Relaxed structures from a DFT study of benzaldehyde adsorbed on Ru(0001), with a full layer of H in fcc hollows

They can include metastable forms and reference structures, such as a clean host or a free molecule. Learned potentials proposed many of the starting structures, and made any amorphous part.

A slab (C7H22ORu64), relaxed in r2SCAN+rVV10 with the first 32 atoms held:
94
Lattice="10.788 0 0 -5.394 9.3427 0 0 0 28" pbc="T T F"
Ru 0 1.557 5
Ru 2.697 1.557 5
Ru 5.394 1.557 5
Ru 8.091 1.557 5
Ru -1.349 3.893 5
Ru 1.349 3.893 5
Ru 4.045 3.893 5
Ru 6.743 3.893 5
Ru -2.697 6.229 5
Ru 0 6.229 5
Ru 2.697 6.229 5
Ru 5.394 6.229 5
Ru -4.045 8.564 5
Ru -1.349 8.564 5
Ru 1.349 8.564 5
Ru 4.045 8.564 5
Ru 1.349 0.779 7.126
Ru 4.045 0.779 7.126
Ru 6.743 0.779 7.126
Ru 9.44 0.779 7.126
Ru 0 3.114 7.126
Ru 2.697 3.114 7.126
Ru 5.394 3.114 7.126
Ru 8.091 3.114 7.126
Ru -1.349 5.45 7.126
Ru 1.349 5.45 7.126
Ru 4.045 5.45 7.126
Ru 6.743 5.45 7.126
Ru -2.697 7.786 7.126
Ru 0 7.786 7.126
Ru 2.697 7.786 7.126
Ru 5.394 7.786 7.126
Ru 0.005 1.554 9.232
Ru 2.702 1.554 9.231
Ru 5.399 1.554 9.23
Ru 8.096 1.554 9.233
Ru -1.344 3.89 9.233
Ru 1.354 3.89 9.233
Ru 4.05 3.889 9.233
Ru 6.748 3.891 9.233
Ru -2.692 6.226 9.233
Ru 0.005 6.226 9.231
Ru 2.702 6.226 9.232
Ru 5.399 6.226 9.232
Ru -4.04 8.561 9.232
Ru -1.344 8.56 9.23
Ru 1.353 8.561 9.233
Ru 4.051 8.561 9.23
Ru 1.357 0.775 11.338
Ru 4.053 0.774 11.337
Ru 6.75 0.775 11.338
Ru 9.447 0.774 11.337
Ru 0.007 3.11 11.337
Ru 2.704 3.11 11.335
Ru 5.403 3.11 11.336
Ru 8.098 3.112 11.338
Ru -1.342 5.445 11.34
Ru 1.356 5.445 11.336
Ru 4.054 5.444 11.334
Ru 6.751 5.445 11.336
Ru -2.69 7.78 11.338
Ru 0.007 7.78 11.339
Ru 2.705 7.782 11.336
Ru 5.402 7.781 11.338
H 2.708 0 12.375
H -1.337 2.329 12.374
H 1.35 2.323 12.369
H 4.064 2.32 12.364
H 6.752 2.333 12.376
H -2.68 4.664 12.376
H 0.004 4.66 12.371
H 2.708 4.665 12.358
H 5.402 4.653 12.361
H -4.036 7.015 12.37
H -1.339 6.999 12.377
H 1.358 7.011 12.371
H 4.058 7.008 12.367
H -5.381 9.335 12.375
H 0.007 9.336 12.374
H 2.707 9.336 12.375
O 6.357 5.654 14.911
H 5.053 3.425 15.018
C 5.235 6.104 14.989
H 5.06 7.204 14.991
H 2.958 2.068 15.098
C 2.912 3.151 15.111
C 4.078 3.897 15.067
C 4.009 5.294 15.068
C 2.767 5.931 15.116
H 2.726 7.016 15.102
H 0.763 3.205 15.176
C 1.674 3.792 15.155
C 1.6 5.182 15.158
H 0.634 5.673 15.182

A slab (C7H22ORu64), relaxed in r2SCAN+rVV10 with the first 32 atoms held:
94
Lattice="10.788 0 0 -5.394 9.3427 0 0 0 28" pbc="T T F"
Ru 0 1.557 5
Ru 2.697 1.557 5
Ru 5.394 1.557 5
Ru 8.091 1.557 5
Ru -1.349 3.893 5
Ru 1.349 3.893 5
Ru 4.045 3.893 5
Ru 6.743 3.893 5
Ru -2.697 6.229 5
Ru 0 6.229 5
Ru 2.697 6.229 5
Ru 5.394 6.229 5
Ru -4.045 8.564 5
Ru -1.349 8.564 5
Ru 1.349 8.564 5
Ru 4.045 8.564 5
Ru 1.349 0.779 7.126
Ru 4.045 0.779 7.126
Ru 6.743 0.779 7.126
Ru 9.44 0.779 7.126
Ru 0 3.114 7.126
Ru 2.697 3.114 7.126
Ru 5.394 3.114 7.126
Ru 8.091 3.114 7.126
Ru -1.349 5.45 7.126
Ru 1.349 5.45 7.126
Ru 4.045 5.45 7.126
Ru 6.743 5.45 7.126
Ru -2.697 7.786 7.126
Ru 0 7.786 7.126
Ru 2.697 7.786 7.126
Ru 5.394 7.786 7.126
Ru 0.005 1.554 9.232
Ru 2.703 1.555 9.232
Ru 5.399 1.554 9.232
Ru 8.096 1.555 9.232
Ru -1.344 3.89 9.231
Ru 1.353 3.89 9.233
Ru 4.051 3.89 9.232
Ru 6.747 3.89 9.232
Ru -2.692 6.226 9.233
Ru 0.005 6.226 9.232
Ru 2.702 6.226 9.232
Ru 5.4 6.226 9.233
Ru -4.04 8.561 9.234
Ru -1.343 8.562 9.233
Ru 1.353 8.562 9.232
Ru 4.05 8.562 9.232
Ru 1.356 0.776 11.333
Ru 4.053 0.775 11.338
Ru 6.749 0.774 11.338
Ru 9.448 0.775 11.339
Ru 0.009 3.11 11.339
Ru 2.706 3.11 11.336
Ru 5.399 3.11 11.339
Ru 8.098 3.111 11.338
Ru -1.34 5.445 11.336
Ru 1.356 5.446 11.338
Ru 4.052 5.444 11.337
Ru 6.75 5.446 11.336
Ru -2.69 7.783 11.337
Ru 0.007 7.782 11.339
Ru 2.705 7.782 11.338
Ru 5.403 7.78 11.336
H 0.006 0.002 12.366
H -1.339 2.328 12.376
H 1.354 2.336 12.37
H 4.057 2.33 12.376
H 6.752 2.333 12.375
H -2.68 4.661 12.37
H 0.011 4.664 12.375
H 2.708 4.669 12.374
H 5.396 4.66 12.37
H -4.036 7.002 12.36
H -1.33 6.998 12.369
H 1.36 7.004 12.374
H 4.046 6.998 12.368
H -2.684 9.339 12.364
H 0.01 9.334 12.376
H 2.71 9.335 12.376
O 2.32 1.222 14.942
C 1.33 0.528 15.023
H 0.314 0.983 15.032
H -1.922 5.762 15.131
C -2.855 6.313 15.137
C -2.845 7.698 15.102
C 5.523 7.708 15.122
H -1.917 8.258 15.07
H 4.591 8.265 15.104
C -4.054 8.401 15.096
H 6.715 4.54 15.17
C 6.72 5.624 15.158
H 4.576 5.778 15.156
C 5.515 6.32 15.151

A slab (C7H22ORu64), relaxed in r2SCAN+rVV10 with the first 32 atoms held:
94
Lattice="10.788 0 0 -5.394 9.3427 0 0 0 28" pbc="T T F"
Ru 0 1.557 5
Ru 2.697 1.557 5
Ru 5.394 1.557 5
Ru 8.091 1.557 5
Ru -1.349 3.893 5
Ru 1.349 3.893 5
Ru 4.045 3.893 5
Ru 6.743 3.893 5
Ru -2.697 6.229 5
Ru 0 6.229 5
Ru 2.697 6.229 5
Ru 5.394 6.229 5
Ru -4.045 8.564 5
Ru -1.349 8.564 5
Ru 1.349 8.564 5
Ru 4.045 8.564 5
Ru 1.349 0.779 7.126
Ru 4.045 0.779 7.126
Ru 6.743 0.779 7.126
Ru 9.44 0.779 7.126
Ru 0 3.114 7.126
Ru 2.697 3.114 7.126
Ru 5.394 3.114 7.126
Ru 8.091 3.114 7.126
Ru -1.349 5.45 7.126
Ru 1.349 5.45 7.126
Ru 4.045 5.45 7.126
Ru 6.743 5.45 7.126
Ru -2.697 7.786 7.126
Ru 0 7.786 7.126
Ru 2.697 7.786 7.126
Ru 5.394 7.786 7.126
Ru 0.005 1.554 9.232
Ru 2.703 1.554 9.232
Ru 5.399 1.553 9.232
Ru 8.096 1.554 9.232
Ru -1.344 3.89 9.233
Ru 1.354 3.889 9.232
Ru 4.051 3.889 9.231
Ru 6.747 3.89 9.231
Ru -2.692 6.226 9.232
Ru 0.005 6.226 9.232
Ru 2.702 6.226 9.233
Ru 5.398 6.226 9.233
Ru -4.04 8.561 9.232
Ru -1.344 8.562 9.233
Ru 1.354 8.562 9.232
Ru 4.05 8.562 9.232
Ru 1.356 0.773 11.339
Ru 4.053 0.773 11.339
Ru 6.75 0.773 11.339
Ru 9.448 0.775 11.337
Ru 0.008 3.111 11.338
Ru 2.705 3.111 11.338
Ru 5.402 3.11 11.337
Ru 8.098 3.111 11.338
Ru -1.341 5.447 11.337
Ru 1.355 5.445 11.337
Ru 4.053 5.446 11.336
Ru 6.751 5.445 11.334
Ru -2.689 7.782 11.337
Ru 0.006 7.78 11.339
Ru 2.704 7.781 11.336
Ru 5.402 7.781 11.337
H 0.01 0.003 12.37
H 8.1 0.001 12.371
H -1.339 2.33 12.375
H 1.362 2.329 12.374
H 4.057 2.334 12.375
H 6.75 2.33 12.375
H -2.689 4.664 12.372
H 0.013 4.665 12.375
H 2.7 4.659 12.368
H 5.413 4.66 12.366
H -4.034 7 12.359
H -1.337 7.003 12.374
H 1.352 6.997 12.37
H 4.056 7 12.359
H -2.689 9.338 12.377
H 0.011 9.335 12.376
H 6.793 4.653 15.039
C 6.784 5.766 15.041
O -2.97 6.396 14.993
H 9.258 0.024 15.119
H 4.461 4.45 15.1
H 2.174 5.425 15.15
C 4.321 5.527 15.116
C 3.044 6.071 15.144
C 5.439 6.362 15.094
C 2.885 7.453 15.15
C 5.274 7.75 15.096
C 3.999 8.291 15.127
H -4.632 8.379 15.069
H 1.888 7.879 15.165

A slab (C7H22ORu64), relaxed in r2SCAN+rVV10 with the first 32 atoms held:
94
Lattice="10.788 0 0 -5.394 9.3427 0 0 0 28" pbc="T T F"
Ru 0 1.557 5
Ru 2.697 1.557 5
Ru 5.394 1.557 5
Ru 8.091 1.557 5
Ru -1.349 3.893 5
Ru 1.349 3.893 5
Ru 4.045 3.893 5
Ru 6.743 3.893 5
Ru -2.697 6.229 5
Ru 0 6.229 5
Ru 2.697 6.229 5
Ru 5.394 6.229 5
Ru -4.045 8.564 5
Ru -1.349 8.564 5
Ru 1.349 8.564 5
Ru 4.045 8.564 5
Ru 1.349 0.779 7.126
Ru 4.045 0.779 7.126
Ru 6.743 0.779 7.126
Ru 9.44 0.779 7.126
Ru 0 3.114 7.126
Ru 2.697 3.114 7.126
Ru 5.394 3.114 7.126
Ru 8.091 3.114 7.126
Ru -1.349 5.45 7.126
Ru 1.349 5.45 7.126
Ru 4.045 5.45 7.126
Ru 6.743 5.45 7.126
Ru -2.697 7.786 7.126
Ru 0 7.786 7.126
Ru 2.697 7.786 7.126
Ru 5.394 7.786 7.126
Ru 0.005 1.555 9.232
Ru 2.702 1.554 9.234
Ru 5.399 1.555 9.233
Ru 8.096 1.555 9.231
Ru -1.344 3.891 9.231
Ru 1.354 3.89 9.232
Ru 4.051 3.889 9.232
Ru 6.748 3.89 9.232
Ru -2.691 6.226 9.232
Ru 0.004 6.225 9.231
Ru 2.702 6.226 9.232
Ru 5.4 6.225 9.231
Ru -4.04 8.561 9.233
Ru -1.343 8.562 9.232
Ru 1.353 8.561 9.232
Ru 4.051 8.562 9.234
Ru 1.355 0.773 11.333
Ru 4.051 0.774 11.337
Ru 6.752 0.774 11.336
Ru 9.448 0.773 11.338
Ru 0.008 3.11 11.339
Ru 2.706 3.11 11.336
Ru 5.402 3.11 11.336
Ru 8.099 3.11 11.338
Ru -1.341 5.446 11.337
Ru 1.357 5.445 11.338
Ru 4.054 5.447 11.337
Ru 6.749 5.447 11.339
Ru -2.69 7.781 11.338
Ru 0.007 7.782 11.338
Ru 2.705 7.781 11.338
Ru 5.402 7.782 11.337
H -1.336 2.331 12.376
H 1.353 2.335 12.364
H 4.056 2.33 12.36
H 6.76 2.326 12.368
H -2.69 4.664 12.374
H 0.013 4.664 12.376
H 2.707 4.674 12.369
H 5.406 4.675 12.369
H -4.033 7.002 12.376
H -1.336 7.004 12.375
H 1.356 7 12.374
H 4.054 6.999 12.374
H -2.688 9.33 12.366
H 0.018 9.329 12.365
H 2.708 9.337 12.375
H 5.393 9.335 12.368
O 1.246 0.015 14.916
C 1.522 1.191 15.01
H 0.721 1.964 15.032
H -1.573 9.144 15.026
H 6.134 0.738 15.095
C 3.994 0.87 15.073
C 5.274 1.397 15.113
C 2.889 1.729 15.085
C 3.08 3.111 15.133
H 2.215 3.767 15.129
C 5.459 2.779 15.155
H 6.463 3.187 15.171
C 4.364 3.637 15.166
H 4.515 4.71 15.188

A slab (C7H22ORu64), relaxed in r2SCAN+rVV10 with the first 32 atoms held:
94
Lattice="10.788 0 0 -5.394 9.3427 0 0 0 28" pbc="T T F"
Ru 0 1.557 5
Ru 2.697 1.557 5
Ru 5.394 1.557 5
Ru 8.091 1.557 5
Ru -1.349 3.893 5
Ru 1.349 3.893 5
Ru 4.045 3.893 5
Ru 6.743 3.893 5
Ru -2.697 6.229 5
Ru 0 6.229 5
Ru 2.697 6.229 5
Ru 5.394 6.229 5
Ru -4.045 8.564 5
Ru -1.349 8.564 5
Ru 1.349 8.564 5
Ru 4.045 8.564 5
Ru 1.349 0.779 7.126
Ru 4.045 0.779 7.126
Ru 6.743 0.779 7.126
Ru 9.44 0.779 7.126
Ru 0 3.114 7.126
Ru 2.697 3.114 7.126
Ru 5.394 3.114 7.126
Ru 8.091 3.114 7.126
Ru -1.349 5.45 7.126
Ru 1.349 5.45 7.126
Ru 4.045 5.45 7.126
Ru 6.743 5.45 7.126
Ru -2.697 7.786 7.126
Ru 0 7.786 7.126
Ru 2.697 7.786 7.126
Ru 5.394 7.786 7.126
Ru 0.005 1.552 9.232
Ru 2.703 1.557 9.24
Ru 5.403 1.56 9.244
Ru 8.098 1.552 9.229
Ru -1.343 3.889 9.229
Ru 1.351 3.889 9.222
Ru 4.053 3.886 9.222
Ru 6.751 3.889 9.231
Ru -2.696 6.222 9.246
Ru 0.005 6.226 9.242
Ru 2.704 6.226 9.241
Ru 5.398 6.223 9.24
Ru -4.04 8.562 9.234
Ru -1.343 8.563 9.238
Ru 1.353 8.562 9.232
Ru 4.051 8.562 9.228
Ru 1.356 0.77 11.343
Ru 4.049 0.77 11.342
Ru 6.749 0.77 11.34
Ru 9.444 0.777 11.341
Ru 0.02 3.119 11.338
Ru 2.711 3.135 11.306
Ru 5.394 3.143 11.315
Ru 8.082 3.116 11.336
Ru 1.365 5.442 11.312
Ru 4.048 5.418 11.301
Ru 6.726 5.435 11.322
Ru -1.338 5.451 11.34
Ru -2.689 7.783 11.342
Ru 0.002 7.778 11.34
Ru 2.698 7.764 11.341
Ru 5.402 7.766 11.342
H 6.754 2.339 12.349
H 8.099 4.645 12.349
H 2.701 0.004 12.386
H 5.41 0.014 12.382
H 8.105 0.001 12.374
H -1.333 2.328 12.359
H 1.358 2.353 12.362
H 4.037 2.374 12.355
H 0.02 4.645 12.377
H -1.349 6.992 12.387
H 1.384 6.987 12.381
H 4.058 7.011 12.357
H 6.73 7.013 12.366
H -5.393 9.34 12.37
H 3.789 5.144 13.668
H 3.081 3.018 14.039
C 3.905 4.655 14.668
H 5.994 6.336 14.733
O 2.988 3.604 14.804
C 5.353 4.286 14.843
C 6.312 5.304 14.843
H 5.031 2.173 15.021
C 5.769 2.967 15
C 7.658 5.007 15.004
H -2.397 5.806 15.004
C 7.121 2.669 15.152
C 8.069 3.684 15.154
H 7.433 1.637 15.266
H -1.667 3.453 15.27
H 3.619 5.419 15.397

A slab (C7H22ORu64), relaxed in rev-vdW-DF2 with the first 32 atoms held:
94
Lattice="10.8452 0 0 -5.4226 9.3922 0 0 0 28.1484" pbc="T T F"
Ru 0 1.565 5.027
Ru 2.711 1.565 5.027
Ru 5.423 1.565 5.027
Ru 8.134 1.565 5.027
Ru -1.356 3.914 5.027
Ru 1.356 3.914 5.027
Ru 4.066 3.914 5.027
Ru 6.779 3.914 5.027
Ru -2.711 6.262 5.027
Ru 0 6.262 5.027
Ru 2.711 6.262 5.027
Ru 5.423 6.262 5.027
Ru -4.066 8.609 5.027
Ru -1.356 8.609 5.027
Ru 1.356 8.609 5.027
Ru 4.066 8.609 5.027
Ru 1.356 0.783 7.164
Ru 4.066 0.783 7.164
Ru 6.779 0.783 7.164
Ru 9.49 0.783 7.164
Ru 0 3.131 7.164
Ru 2.711 3.131 7.164
Ru 5.423 3.131 7.164
Ru 8.134 3.131 7.164
Ru -1.356 5.479 7.164
Ru 1.356 5.479 7.164
Ru 4.066 5.479 7.164
Ru 6.779 5.479 7.164
Ru -2.711 7.827 7.164
Ru 0 7.827 7.164
Ru 2.711 7.827 7.164
Ru 5.423 7.827 7.164
Ru 0.005 1.562 9.281
Ru 2.716 1.562 9.28
Ru 5.428 1.562 9.28
Ru 8.139 1.562 9.282
Ru -1.351 3.911 9.281
Ru 1.361 3.911 9.281
Ru 4.072 3.91 9.281
Ru 6.784 3.911 9.281
Ru -2.706 6.259 9.282
Ru 0.005 6.259 9.28
Ru 2.716 6.259 9.28
Ru 5.428 6.259 9.28
Ru -4.061 8.607 9.28
Ru -1.351 8.606 9.279
Ru 1.36 8.607 9.281
Ru 4.072 8.607 9.279
Ru 1.363 0.779 11.397
Ru 4.074 0.779 11.396
Ru 6.785 0.78 11.397
Ru 9.496 0.778 11.396
Ru 0.006 3.127 11.395
Ru 2.718 3.127 11.393
Ru 5.43 3.127 11.395
Ru 8.14 3.129 11.397
Ru -1.349 5.474 11.398
Ru 1.363 5.474 11.395
Ru 4.074 5.474 11.393
Ru 6.785 5.474 11.395
Ru -2.705 7.822 11.397
Ru 0.007 7.822 11.398
Ru 2.718 7.823 11.395
Ru 5.43 7.822 11.396
H 2.721 -0.001 12.443
H -1.345 2.343 12.442
H 1.359 2.339 12.437
H 4.082 2.337 12.434
H 6.786 2.345 12.444
H -2.698 4.691 12.444
H 0.005 4.687 12.439
H 2.722 4.691 12.43
H 5.43 4.684 12.433
H -4.058 7.047 12.439
H -1.347 7.037 12.444
H 1.365 7.044 12.439
H 4.078 7.043 12.436
H -5.411 9.385 12.443
H 0.007 9.387 12.442
H 2.721 9.386 12.442
O 6.367 5.751 15.085
C 5.223 6.169 15.149
H 3.05 2.051 15.224
C 2.973 3.14 15.237
H 5.117 3.473 15.167
C 4.122 3.922 15.205
C 4.016 5.322 15.209
C 2.751 5.926 15.248
H 2.678 7.017 15.237
H 5.017 7.272 15.153
H 0.812 3.132 15.287
C 1.713 3.749 15.274
C 1.6 5.142 15.279
H 0.614 5.61 15.298

A slab (C7H22ORu64), relaxed in vdW-DF2 with the first 32 atoms held:
94
Lattice="11.1785 0 0 -5.5893 9.6809 0 0 0 29.0136" pbc="T T F"
Ru 0 1.613 5.181
Ru 2.795 1.613 5.181
Ru 5.589 1.613 5.181
Ru 8.384 1.613 5.181
Ru -1.398 4.034 5.181
Ru 1.398 4.034 5.181
Ru 4.191 4.034 5.181
Ru 6.987 4.034 5.181
Ru -2.795 6.455 5.181
Ru 0 6.455 5.181
Ru 2.795 6.455 5.181
Ru 5.589 6.455 5.181
Ru -4.191 8.874 5.181
Ru -1.398 8.874 5.181
Ru 1.398 8.874 5.181
Ru 4.191 8.874 5.181
Ru 1.398 0.807 7.384
Ru 4.191 0.807 7.384
Ru 6.987 0.807 7.384
Ru 9.782 0.807 7.384
Ru 0 3.227 7.384
Ru 2.795 3.227 7.384
Ru 5.589 3.227 7.384
Ru 8.384 3.227 7.384
Ru -1.398 5.647 7.384
Ru 1.398 5.647 7.384
Ru 4.191 5.647 7.384
Ru 6.987 5.647 7.384
Ru -2.795 8.068 7.384
Ru 0 8.068 7.384
Ru 2.795 8.068 7.384
Ru 5.589 8.068 7.384
Ru 0.006 1.61 9.566
Ru 2.8 1.61 9.566
Ru 5.595 1.61 9.565
Ru 8.389 1.611 9.567
Ru -1.392 4.031 9.567
Ru 1.402 4.031 9.566
Ru 4.197 4.03 9.565
Ru 6.992 4.031 9.567
Ru -2.789 6.452 9.567
Ru 0.005 6.452 9.564
Ru 2.799 6.452 9.564
Ru 5.596 6.452 9.564
Ru -4.186 8.871 9.566
Ru -1.392 8.871 9.566
Ru 1.402 8.871 9.567
Ru 4.197 8.871 9.565
Ru 1.404 0.805 11.748
Ru 4.198 0.805 11.748
Ru 6.992 0.805 11.748
Ru 9.787 0.803 11.748
Ru 0.006 3.224 11.747
Ru 2.801 3.223 11.744
Ru 5.596 3.222 11.746
Ru 8.389 3.225 11.748
Ru -1.392 5.643 11.749
Ru 1.403 5.645 11.743
Ru 4.199 5.644 11.74
Ru 6.994 5.643 11.744
Ru -2.788 8.063 11.749
Ru 0.006 8.063 11.748
Ru 2.801 8.065 11.745
Ru 5.596 8.063 11.748
H -1.389 2.417 12.771
H 1.401 2.416 12.771
H 4.201 2.416 12.77
H 6.992 2.419 12.772
H -2.784 4.837 12.771
H 0.003 4.834 12.768
H 2.801 4.841 12.754
H 5.59 4.831 12.754
H -4.189 7.264 12.771
H -1.39 7.256 12.773
H 1.402 7.262 12.766
H 4.202 7.26 12.764
H -5.582 9.675 12.771
H -2.788 9.679 12.771
H 0.005 9.676 12.77
H 2.801 9.676 12.771
O 6.558 5.143 15.559
C 5.616 5.92 15.646
H 4.575 3.41 15.689
C 3.806 4.171 15.731
C 4.189 5.527 15.726
H 5.792 7.018 15.655
H 2.158 2.788 15.771
C 2.455 3.83 15.776
H 0.426 4.565 15.836
C 1.475 4.835 15.813
C 1.848 6.184 15.811
C 3.201 6.529 15.77
H 1.09 6.958 15.832
H 3.499 7.572 15.757
